Relaxed structures: Immm Nb3B4(001) on Pca21 HfO2(100)

5 cells of Nb3B4(001) on 2 of HfO2(100), with [2-10] along [011]; the film is strained by +1.0% and −3.5% in the plane and +0.8% along its normal. The learned potential PET-MAD placed the film on the substrate, for up to three pairs of terminations. DFT then relaxed up to 6 Å on each side of the interface, with the rest of the substrate held and the rest of the film rigid, and the same atoms of each slab alone.

The interface (40 B, 28 Hf, 30 Nb and 56 O atoms), relaxed in r2SCAN+rVV10:
154
Lattice="5.0147 5.0371 0 -5.0147 5.0371 0 0 0 46.08" pbc="T T F"
O 0.014 3.817 7.107
O 0.014 8.854 7.107
O -2.552 6.164 7.292
O 2.463 6.164 7.292
Hf 1.203 2.534 8.041
Hf 1.203 7.571 8.041
Hf -1.223 4.989 8.223
Hf 3.792 4.989 8.223
O -2.295 3.434 8.909
O 2.72 3.434 8.909
O 0.083 1.286 9.158
O 0.083 6.323 9.158
O 0.109 3.794 9.697
O 0.11 8.831 9.697
O -2.277 5.881 10.035
O 2.738 5.881 10.035
Hf -1.196 2.518 10.631
Hf -1.197 7.554 10.631
Hf -3.836 5.009 10.957
Hf 1.179 5.009 10.957
O -2.835 3.27 11.528
O 2.18 3.27 11.528
O -0.183 1.26 11.948
O -0.183 6.297 11.948
O -0.191 3.772 12.255
O -0.191 8.809 12.255
O -2.869 5.731 12.743
O 2.146 5.731 12.743
Hf 1.165 2.522 13.261
Hf 1.165 7.559 13.261
Hf -1.165 5.04 13.602
Hf 3.85 5.04 13.602
O -2.146 3.213 14.121
O 2.869 3.213 14.121
O 0.203 1.261 14.658
O 0.203 6.298 14.658
O 0.203 3.779 14.817
O 0.203 8.816 14.817
O -2.146 5.731 15.354
O 2.869 5.731 15.354
Hf -1.165 2.521 15.873
Hf -1.165 7.559 15.873
Hf -3.849 5.04 16.214
Hf 1.165 5.04 16.214
O -2.869 3.213 16.732
O 2.146 3.213 16.732
O -0.203 1.261 17.269
O -0.203 6.298 17.269
O -0.203 3.779 17.428
O -0.203 8.816 17.428
O -2.869 5.731 17.965
O 2.146 5.731 17.965
Hf 1.165 2.522 18.484
Hf 1.165 7.559 18.484
Hf -1.165 5.04 18.825
Hf 3.85 5.04 18.825
O -2.146 3.213 19.343
O 2.869 3.213 19.343
O 0.198 1.235 19.78
O 0.198 6.292 19.878
O 0.226 3.762 20.12
O 0.2 8.803 20.081
O 2.839 5.728 20.57
O -2.152 5.794 20.587
Hf -1.171 2.498 21.082
Hf -1.15 7.565 21.123
Hf -3.809 5.013 21.408
Hf 1.182 5.022 21.528
O -2.791 3.263 21.983
O -0.066 1.293 22.216
O 2.355 3.343 22.291
O -0.154 6.333 22.485
O -0.115 8.825 22.8
O -0.164 3.795 22.852
O -2.854 5.779 23.235
O 2.222 5.815 23.184
Hf 0.815 2.14 23.848
Hf 1.323 7.592 23.759
Hf 3.382 4.413 24.058
Hf -1.127 5.2 24.087
O -2.133 3.506 24.646
O -0.635 1.023 24.675
O 1.743 3.521 25.054
O 0.451 6.245 25.092
Nb 1.092 4.872 26.633
Nb -0.831 0.845 26.702
Nb -1.957 3.851 26.689
Nb -2.882 7.013 26.717
Nb 0.057 7.769 26.66
B 0.077 2.889 27.51
B 3.15 3.906 27.522
B -3.905 4.866 27.489
B -0.948 5.85 27.53
B 2.129 6.853 27.507
B -1.405 2.356 28.407
B 1.615 3.367 28.438
B -2.42 5.372 28.413
B 0.592 6.386 28.43
B -0.386 9.408 28.412
Nb 0.601 1.346 29.347
Nb 1.607 8.399 29.342
Nb -0.397 4.373 29.35
Nb 2.603 5.377 29.351
Nb -1.402 7.394 29.355
B -1.403 2.356 30.246
B 1.605 3.366 30.248
B -2.411 5.379 30.25
B 0.603 6.383 30.246
B -0.397 9.404 30.249
B 0.104 2.858 31.211
B 3.108 3.865 31.22
B -3.911 4.873 31.211
B -0.898 5.883 31.217
B 2.103 6.89 31.21
Nb -1.905 3.866 31.971
Nb 1.104 4.874 31.971
Nb 4.112 5.881 31.971
Nb -2.908 6.889 31.971
Nb 0.101 7.896 31.971
Nb 0.101 2.859 33.806
Nb 3.11 3.866 33.806
Nb -3.911 4.874 33.806
Nb -0.902 5.881 33.806
Nb 2.107 6.889 33.806
B -1.904 3.867 34.552
B 1.105 4.875 34.552
B 4.114 5.882 34.552
B -2.907 6.889 34.552
B 0.102 7.897 34.552
B 0.606 1.349 35.511
B -0.397 4.371 35.511
B 2.611 5.378 35.511
B -1.4 7.393 35.511
B 1.608 8.4 35.511
Nb -1.401 2.356 36.412
Nb 1.608 3.364 36.412
Nb -2.404 5.379 36.412
Nb 0.605 6.386 36.412
Nb -0.398 9.408 36.412
B 0.605 1.347 37.321
B -0.398 4.369 37.321
B 2.611 5.377 37.321
B -1.4 7.392 37.321
B 1.608 8.399 37.321
B -1.902 3.864 38.275
B 1.107 4.871 38.275
B 4.116 5.879 38.275
B -2.905 6.886 38.275
B 0.104 7.894 38.275
Nb 0.103 2.858 38.987
Nb 3.112 3.865 38.987
Nb -3.909 4.873 38.987
Nb -0.9 5.88 38.987
Nb 2.109 6.887 38.987

The strained slab of Immm Nb3B4(001) alone (40 B and 30 Nb atoms), relaxed in r2SCAN+rVV10:
70
Lattice="5.0147 5.0371 0 -5.0147 5.0371 0 0 0 25.6" pbc="T T F"
Nb -1.903 3.877 6.678
Nb 1.105 4.884 6.678
Nb 4.114 5.891 6.678
Nb -2.906 6.899 6.678
Nb 0.102 7.906 6.678
B 0.103 2.869 7.399
B 3.111 3.876 7.399
B -3.909 4.884 7.399
B -0.9 5.891 7.399
B 2.109 6.899 7.399
B -1.402 2.365 8.309
B 1.607 3.373 8.308
B -2.405 5.387 8.309
B 0.604 6.395 8.309
B -0.399 9.417 8.309
Nb 0.604 1.358 9.27
Nb -0.399 4.38 9.27
Nb 2.61 5.388 9.27
Nb -1.402 7.402 9.27
Nb 1.607 8.41 9.27
B -1.402 2.365 10.164
B 1.607 3.373 10.164
B -2.405 5.387 10.164
B 0.604 6.395 10.164
B -0.399 9.417 10.164
B 0.103 2.869 11.125
B 3.112 3.876 11.125
B -3.909 4.884 11.125
B -0.9 5.891 11.125
B 2.109 6.899 11.125
Nb -1.903 3.876 11.882
Nb 1.106 4.884 11.882
Nb 4.114 5.891 11.882
Nb -2.906 6.899 11.882
Nb 0.103 7.906 11.882
Nb 0.103 2.869 13.717
Nb 3.112 3.876 13.717
Nb -3.909 4.884 13.717
Nb -0.9 5.891 13.717
Nb 2.109 6.899 13.717
B -1.902 3.877 14.463
B 1.107 4.885 14.463
B 4.116 5.892 14.463
B -2.905 6.899 14.463
B 0.104 7.907 14.463
B 0.608 1.359 15.422
B -0.395 4.381 15.422
B 2.613 5.388 15.422
B -1.398 7.403 15.422
B 1.611 8.41 15.422
Nb -1.399 2.366 16.323
Nb 1.61 3.374 16.323
Nb -2.402 5.389 16.323
Nb 0.607 6.396 16.323
Nb -0.396 9.418 16.323
B 0.608 1.357 17.232
B -0.395 4.379 17.232
B 2.613 5.387 17.232
B -1.398 7.402 17.232
B 1.61 8.409 17.232
B -1.9 3.874 18.186
B 1.109 4.881 18.186
B 4.118 5.889 18.186
B -2.903 6.896 18.186
B 0.106 7.903 18.186
Nb 0.105 2.868 18.898
Nb 3.114 3.875 18.898
Nb -3.907 4.883 18.898
Nb -0.898 5.89 18.898
Nb 2.111 6.897 18.898
